Relaxed structures from a DFT study of Sn on S's site in free-standing monolayer 1T-SnS2

They can include metastable forms and reference structures, such as a clean host or a free molecule. Learned potentials proposed many of the starting structures, and made any amorphous part.

A slab (S71Sn37, charge +1, net moment 1 μB), relaxed in r2SCAN+rVV10:
108
Lattice="21.931 0 0 -10.9655 18.9928 0 0 0 19" pbc="T T F"
S 0.087 4.327 7.49
S 3.848 4.34 7.523
S 19.942 0.858 7.561
S 1.825 1.081 7.621
S 5.499 1.055 7.716
S 7.375 4.238 7.745
S 5.529 7.438 7.746
S 12.795 1.049 7.844
S 9.152 1.058 7.793
S 10.995 4.224 7.816
S 18.24 4.23 7.821
S -1.854 7.374 7.831
S 1.826 7.398 7.755
S 9.165 7.402 7.796
S 12.804 7.388 7.823
S 16.456 7.366 7.843
S -3.655 10.546 7.817
S -0.015 10.548 7.809
S 14.621 10.546 7.816
S 3.659 10.555 7.81
S 7.321 10.567 7.818
S 10.971 10.558 7.821
S -5.488 13.713 7.797
S -1.832 13.711 7.811
S 1.822 13.712 7.824
S 5.473 13.708 7.84
S 9.131 13.715 7.832
S 12.783 13.715 7.812
S 7.278 16.849 7.846
S -7.325 16.869 7.753
S -3.655 16.873 7.778
S -0.002 16.879 7.819
S 3.641 16.88 7.849
S 10.947 16.859 7.801
S 16.424 1.059 7.892
S 14.643 4.214 7.859
Sn -1.69 3.027 8.661
Sn 2.048 3.27 8.746
Sn 5.552 3.165 9.153
Sn 7.337 6.345 9.23
Sn 0 6.356 9.226
Sn 3.702 6.382 9.151
Sn -5.485 15.832 9.243
Sn 10.929 18.94 9.199
Sn -7.309 18.989 9.169
Sn -3.649 18.986 9.228
Sn 9.159 3.166 9.259
Sn 12.786 3.16 9.309
Sn 10.973 6.336 9.283
Sn 14.609 6.337 9.305
Sn 18.258 6.339 9.334
Sn -5.487 9.507 9.288
Sn -1.832 9.512 9.295
Sn 1.829 9.515 9.259
Sn 5.497 9.511 9.271
Sn 9.148 9.503 9.283
Sn 12.793 9.502 9.289
Sn -7.311 12.665 9.273
Sn -3.662 12.668 9.275
Sn -0.007 12.665 9.282
Sn 3.646 12.659 9.295
Sn 7.306 12.655 9.305
Sn 10.965 12.662 9.294
Sn -9.135 15.822 9.267
Sn -1.834 15.825 9.271
Sn 1.813 15.819 9.298
Sn 5.454 15.803 9.318
Sn 9.111 15.8 9.305
Sn 7.267 18.946 9.312
Sn -0.009 18.987 9.287
Sn 3.624 18.976 9.34
Sn 16.421 3.157 9.361
S 3.557 2.182 10.507
S 1.787 5.08 10.511
S 5.449 5.258 10.63
S 7.279 2.12 10.69
S 9.121 5.275 10.725
S 0.037 8.427 10.722
S 3.646 8.39 10.704
S 7.306 8.425 10.729
S -5.485 11.62 10.746
S 1.822 11.594 10.749
S -7.307 14.791 10.726
S -3.671 14.786 10.731
S -1.853 17.943 10.732
S -9.091 17.968 10.689
S -5.503 17.974 10.678
S 10.938 2.109 10.757
S 14.578 2.11 10.803
S 12.786 5.281 10.767
S 16.453 5.275 10.788
S 10.965 8.441 10.752
S 14.622 8.447 10.76
S -3.661 8.466 10.764
S -1.83 11.611 10.753
S 5.47 11.584 10.763
S 9.141 11.601 10.762
S 12.798 11.615 10.753
S -0.019 14.767 10.753
S 3.631 14.752 10.776
S 7.301 14.752 10.782
S 10.968 14.79 10.753
S 1.793 17.924 10.78
S 5.456 17.904 10.79
S 9.093 17.934 10.767
S 18.088 2 10.94
S -1.807 5.497 10.89
Sn -1.487 2.97 11.51

A slab (S71Sn37, charge +1, net moment 1 μB), relaxed in rev-vdW-DF2:
108
Lattice="22.0974 0 0 -11.0487 19.1369 0 0 0 19" pbc="T T F"
S 0.083 4.367 7.45
S 20.084 0.875 7.516
S 3.882 4.38 7.468
S 1.841 1.096 7.557
S 5.543 1.063 7.659
S 9.226 1.065 7.748
S 7.436 4.271 7.695
S 1.839 7.46 7.717
S 5.572 7.499 7.703
S -7.378 16.993 7.695
S -3.679 16.997 7.732
S 11.027 16.962 7.727
S 12.895 1.056 7.808
S 14.757 4.246 7.822
S 11.082 4.255 7.774
S 18.377 4.264 7.788
S -1.868 7.432 7.801
S 12.903 7.443 7.782
S 16.582 7.422 7.808
S 9.237 7.458 7.752
S -3.679 10.623 7.784
S -0.016 10.627 7.779
S 3.686 10.637 7.777
S 7.375 10.647 7.778
S 11.056 10.635 7.776
S 14.736 10.622 7.776
S -5.526 13.813 7.753
S -1.843 13.813 7.776
S 1.838 13.816 7.793
S 5.513 13.813 7.805
S 9.198 13.813 7.785
S 12.883 13.811 7.76
S 0.002 17.006 7.783
S 3.67 17.009 7.816
S 7.332 16.978 7.804
S 16.552 1.068 7.858
Sn -1.704 3.056 8.661
Sn 2.068 3.302 8.703
Sn 5.596 3.189 9.116
Sn 3.734 6.433 9.126
Sn -7.363 19.132 9.128
Sn 11.012 19.064 9.124
Sn 9.23 3.19 9.233
Sn 0.007 6.407 9.208
Sn 7.394 6.393 9.202
Sn 1.845 9.589 9.246
Sn -7.365 12.759 9.248
Sn -9.202 15.937 9.225
Sn -5.526 15.951 9.213
Sn -3.676 19.13 9.198
Sn 12.884 3.183 9.29
Sn 16.545 3.184 9.345
Sn 11.057 6.384 9.26
Sn 14.719 6.386 9.287
Sn 18.395 6.387 9.32
Sn -5.528 9.578 9.272
Sn -1.845 9.584 9.285
Sn 5.541 9.583 9.253
Sn 9.218 9.575 9.259
Sn 12.891 9.573 9.266
Sn 7.362 12.749 9.286
Sn -3.689 12.763 9.258
Sn -0.006 12.761 9.271
Sn 3.675 12.756 9.282
Sn 11.049 12.756 9.265
Sn -1.847 15.945 9.251
Sn 1.828 15.94 9.285
Sn 5.497 15.923 9.303
Sn 9.181 15.914 9.271
Sn -0.008 19.13 9.268
Sn 3.654 19.12 9.328
Sn 7.325 19.087 9.294
S 3.581 2.201 10.484
S 1.804 5.109 10.503
S 5.494 5.294 10.619
S 7.33 2.137 10.677
S 9.189 5.314 10.718
S 0.04 8.488 10.729
S 3.678 8.451 10.705
S 7.365 8.486 10.725
S 11.049 8.505 10.747
S -5.528 11.71 10.747
S 12.895 11.703 10.746
S -7.367 14.908 10.713
S -3.702 14.901 10.727
S 11.055 14.905 10.736
S -9.163 18.107 10.661
S -5.551 18.112 10.662
S -1.87 18.08 10.727
S 11.019 2.125 10.755
S 14.691 2.129 10.807
S 12.881 5.321 10.766
S 16.575 5.315 10.793
S -3.69 8.528 10.771
S 14.731 8.511 10.761
S -1.845 11.7 10.76
S 1.838 11.682 10.757
S 5.514 11.671 10.766
S 9.215 11.688 10.758
S -0.02 14.881 10.758
S 3.662 14.865 10.782
S 7.365 14.867 10.779
S 5.506 18.039 10.796
S 1.806 18.061 10.785
S 9.178 18.073 10.751
S 18.22 2.013 10.949
S -1.816 5.545 10.902
Sn -1.517 3.007 11.55

A slab (S71Sn37), relaxed in rev-vdW-DF2:
108
Lattice="22.0974 0 0 -11.0487 19.1369 0 0 0 19" pbc="T T F"
S 0.093 4.348 7.481
S 3.901 4.375 7.55
S 20.046 0.83 7.621
S 1.899 1.057 7.682
S 5.557 1.049 7.772
S 9.232 1.064 7.836
S 7.442 4.268 7.789
S 18.336 4.281 7.825
S -1.875 7.436 7.829
S 1.847 7.451 7.76
S 5.581 7.497 7.779
S 9.239 7.465 7.845
S -3.686 10.63 7.839
S -0.015 10.626 7.822
S 3.691 10.632 7.837
S -5.532 13.821 7.846
S -1.846 13.811 7.84
S -7.389 16.986 7.843
S -3.681 16.988 7.82
S 12.889 1.053 7.887
S 16.539 1.052 7.943
S 14.746 4.244 7.898
S 11.08 4.257 7.864
S 16.567 7.433 7.868
S 12.897 7.452 7.87
S 14.722 10.644 7.865
S 7.384 10.658 7.871
S 11.055 10.66 7.891
S 1.839 13.81 7.855
S 5.514 13.81 7.89
S 9.219 13.857 7.937
S 12.863 13.862 7.918
S 0.001 17.002 7.852
S 3.67 16.995 7.892
S 7.34 16.955 7.926
S 11.031 17.131 8.075
Sn -1.732 3.03 8.647
Sn 2.078 3.255 8.755
Sn 5.601 3.176 9.217
Sn -0.001 6.38 9.227
Sn 3.729 6.413 9.187
Sn 9.234 3.188 9.326
Sn 7.394 6.391 9.289
Sn 11.059 6.386 9.35
Sn -5.53 9.583 9.336
Sn -1.845 9.574 9.322
Sn 1.843 9.576 9.29
Sn 5.538 9.579 9.326
Sn -3.692 12.762 9.326
Sn -0.005 12.754 9.324
Sn 3.677 12.751 9.349
Sn -1.847 15.942 9.32
Sn 1.831 15.936 9.35
Sn -5.533 15.958 9.322
Sn -7.376 19.134 9.264
Sn -3.671 19.126 9.288
Sn -0.004 19.126 9.345
Sn 12.889 3.181 9.373
Sn 16.551 3.17 9.412
Sn 14.722 6.384 9.36
Sn 18.396 6.381 9.362
Sn 9.22 9.583 9.358
Sn 12.89 9.582 9.362
Sn -7.372 12.777 9.353
Sn 7.364 12.761 9.386
Sn 11.049 12.781 9.411
Sn 5.504 15.925 9.399
Sn -9.218 15.986 9.436
Sn 3.657 19.116 9.403
Sn 7.347 19.079 9.393
Sn 9.193 15.957 9.467
Sn -0.033 0.104 9.663
S 1.795 5.091 10.537
S 3.613 2.222 10.596
S 5.496 5.301 10.7
S 7.353 2.143 10.775
S 11.027 2.123 10.839
S 9.194 5.318 10.807
S 12.885 5.325 10.847
S 3.668 8.436 10.761
S -3.687 8.525 10.814
S 0.04 8.474 10.757
S 7.359 8.485 10.808
S 11.05 8.503 10.841
S 14.738 8.509 10.836
S -5.515 11.697 10.823
S -1.839 11.684 10.81
S 1.833 11.668 10.808
S 5.497 11.651 10.842
S -7.335 14.877 10.843
S -3.685 14.889 10.807
S -0.017 14.87 10.818
S -5.507 18.115 10.769
S -1.853 18.073 10.806
S 14.688 2.136 10.886
S 16.578 5.318 10.851
S -1.814 5.581 10.939
S 9.204 11.676 10.87
S 12.905 11.69 10.86
S 7.327 14.826 10.899
S 3.648 14.853 10.855
S 11.053 14.878 10.929
S 5.473 18.045 10.88
S -9.004 18.05 10.93
S 1.8 18.055 10.855
S 18.21 2.019 11.034
S 9.001 17.978 11.007
Sn -1.502 3.012 11.519

A slab (S71Sn37, charge -1, net moment 1 μB), relaxed in rev-vdW-DF2:
108
Lattice="22.0974 0 0 -11.0487 19.1369 0 0 0 19" pbc="T T F"
S 0.031 4.422 7.503
S 20.032 0.87 7.603
S 1.985 0.968 7.654
S 3.825 4.323 7.693
S 5.586 1.045 7.827
S 1.85 7.468 7.809
S 5.558 7.468 7.841
S 9.24 1.057 7.889
S 12.891 1.057 7.935
S 7.412 4.261 7.853
S 11.073 4.256 7.914
S 14.729 4.25 7.947
S 18.301 4.305 7.856
S -1.876 7.439 7.887
S 12.892 7.447 7.918
S 16.562 7.44 7.924
S 9.227 7.457 7.893
S -3.688 10.632 7.895
S -0.008 10.639 7.867
S 3.686 10.643 7.872
S 14.727 10.64 7.915
S 7.382 10.654 7.904
S 11.051 10.654 7.927
S -5.519 13.805 7.894
S -1.841 13.812 7.889
S 1.841 13.815 7.895
S 5.517 13.817 7.917
S 12.873 13.846 7.943
S -7.36 16.968 7.874
S -3.66 16.989 7.87
S 0.005 17.007 7.901
S 3.673 17.004 7.926
S 7.338 16.966 7.934
S 16.533 1.057 7.972
S 9.219 13.847 7.955
S 11.043 17.09 8.038
Sn -1.745 3.074 8.636
Sn 1.966 3.172 8.945
Sn 5.559 3.17 9.293
Sn 0.014 6.381 9.285
Sn 3.695 6.385 9.275
Sn 7.372 6.382 9.346
Sn 1.845 9.572 9.333
Sn -7.361 19.13 9.293
Sn -3.67 19.129 9.346
Sn 9.217 3.187 9.378
Sn 12.882 3.184 9.423
Sn 11.048 6.385 9.397
Sn 14.719 6.386 9.412
Sn 18.401 6.387 9.417
Sn -5.528 9.582 9.392
Sn -1.839 9.571 9.377
Sn 5.53 9.571 9.362
Sn 9.212 9.579 9.393
Sn 12.886 9.581 9.406
Sn -7.368 12.774 9.398
Sn -3.685 12.758 9.377
Sn 0 12.752 9.368
Sn 3.683 12.752 9.382
Sn 7.366 12.765 9.41
Sn 11.049 12.783 9.434
Sn -1.842 15.943 9.37
Sn 1.838 15.939 9.391
Sn 5.514 15.935 9.422
Sn -9.206 15.985 9.443
Sn -5.524 15.952 9.368
Sn -0.002 19.13 9.395
Sn 3.664 19.121 9.443
Sn 7.361 19.094 9.398
Sn 0.024 0.119 9.541
Sn 16.55 3.178 9.455
Sn 9.207 15.974 9.469
S 3.675 2.152 10.716
S 1.813 5.248 10.686
S 7.354 2.141 10.832
S 5.504 5.302 10.778
S 0.039 8.487 10.811
S 3.676 8.459 10.808
S 1.841 11.676 10.848
S -5.506 18.101 10.817
S 11.032 2.123 10.89
S 14.686 2.139 10.929
S 9.193 5.325 10.859
S 12.879 5.328 10.897
S 16.571 5.327 10.901
S -3.7 8.524 10.875
S 7.364 8.491 10.851
S 11.041 8.506 10.883
S 14.732 8.511 10.888
S -5.516 11.698 10.875
S -1.837 11.695 10.861
S 5.508 11.67 10.872
S 9.205 11.682 10.897
S 12.897 11.696 10.897
S 7.345 14.844 10.912
S -7.347 14.87 10.881
S -3.676 14.882 10.858
S -0.01 14.87 10.863
S 3.665 14.859 10.887
S 11.058 14.885 10.938
S -9.03 18.044 10.926
S -1.844 18.07 10.859
S 1.81 18.06 10.9
S 5.492 18.051 10.902
S -1.822 5.57 10.992
S 9.037 18.02 10.982
S 18.214 2.009 11.06
Sn -1.487 2.997 11.497

A slab (S71Sn37, charge -2), relaxed in rev-vdW-DF2:
108
Lattice="22.0974 0 0 -11.0487 19.1369 0 0 0 19" pbc="T T F"
S 20.019 0.912 7.561
S 0.01 4.533 7.556
S 2.063 0.934 7.756
S 18.272 4.334 7.891
S 1.869 7.483 7.925
S -0.001 10.648 7.944
S 3.685 10.643 7.946
S 1.843 13.821 7.947
S 5.515 13.815 7.946
S 3.668 17.004 7.948
S 7.343 16.967 7.928
S 5.597 1.056 7.956
S 9.239 1.061 7.977
S 12.883 1.063 7.985
S 16.53 1.071 7.983
S 3.685 4.242 8.009
S 7.362 4.251 8
S 11.05 4.253 7.998
S 14.717 4.259 8.002
S 5.528 7.427 7.983
S 9.204 7.438 7.994
S 12.886 7.443 7.995
S -1.87 7.476 7.977
S 16.56 7.45 7.998
S -3.687 10.638 7.979
S 7.371 10.628 7.97
S 11.049 10.635 7.99
S 14.731 10.631 7.992
S -5.506 13.796 7.971
S -1.84 13.817 7.958
S 9.221 13.826 7.98
S 12.889 13.826 7.993
S -7.322 16.953 7.953
S -3.651 16.993 7.953
S 0.005 17.013 7.961
S 11.057 17.019 8.009
Sn -1.726 3.122 8.598
Sn 0.073 0.103 9.42
Sn 1.791 3.074 9.413
Sn 0.03 6.376 9.379
Sn 1.844 9.568 9.428
Sn 5.519 9.564 9.447
Sn 0.005 12.754 9.43
Sn 3.688 12.755 9.431
Sn 7.367 12.765 9.445
Sn -5.516 15.943 9.449
Sn -1.838 15.946 9.437
Sn 1.847 15.945 9.432
Sn 5.526 15.945 9.431
Sn -7.35 19.127 9.4
Sn 7.383 19.111 9.386
Sn 5.504 3.16 9.484
Sn 9.199 3.183 9.478
Sn 12.883 3.184 9.484
Sn 16.564 3.18 9.488
Sn -3.679 6.393 9.484
Sn 3.656 6.356 9.471
Sn 7.346 6.367 9.481
Sn 11.039 6.38 9.482
Sn 14.724 6.384 9.48
Sn -5.524 9.578 9.477
Sn -1.836 9.579 9.462
Sn 9.204 9.57 9.468
Sn 12.884 9.577 9.477
Sn -7.364 12.769 9.471
Sn -3.68 12.758 9.455
Sn 11.049 12.78 9.476
Sn -9.193 15.981 9.478
Sn 9.214 15.982 9.47
Sn -3.675 19.132 9.452
Sn 0.001 19.134 9.461
Sn 3.677 19.127 9.468
S 0.008 8.524 10.899
S 3.7 8.521 10.922
S 7.37 8.51 10.948
S -1.839 11.713 10.937
S 1.849 11.7 10.916
S 5.52 11.698 10.925
S 9.207 11.69 10.945
S -3.666 14.874 10.935
S 0.006 14.88 10.919
S 3.682 14.874 10.917
S 7.362 14.86 10.921
S -5.497 18.057 10.915
S -1.825 18.062 10.938
S 1.827 18.061 10.942
S 5.513 18.056 10.904
S 3.792 2.032 10.968
S 7.392 2.132 10.956
S 11.053 2.119 10.962
S 14.705 2.141 10.966
S 5.523 5.312 10.964
S 9.208 5.322 10.964
S 12.886 5.323 10.966
S 16.573 5.318 10.955
S 1.795 5.501 10.966
S -3.709 8.522 10.961
S 11.044 8.51 10.959
S 14.724 8.507 10.962
S -5.517 11.695 10.956
S 12.885 11.692 10.958
S -7.359 14.858 10.951
S 11.052 14.886 10.96
S -9.07 18.023 10.968
S 9.024 18.018 10.969
S 18.222 1.995 11.068
S -1.824 5.551 11.064
Sn -1.443 2.96 11.444
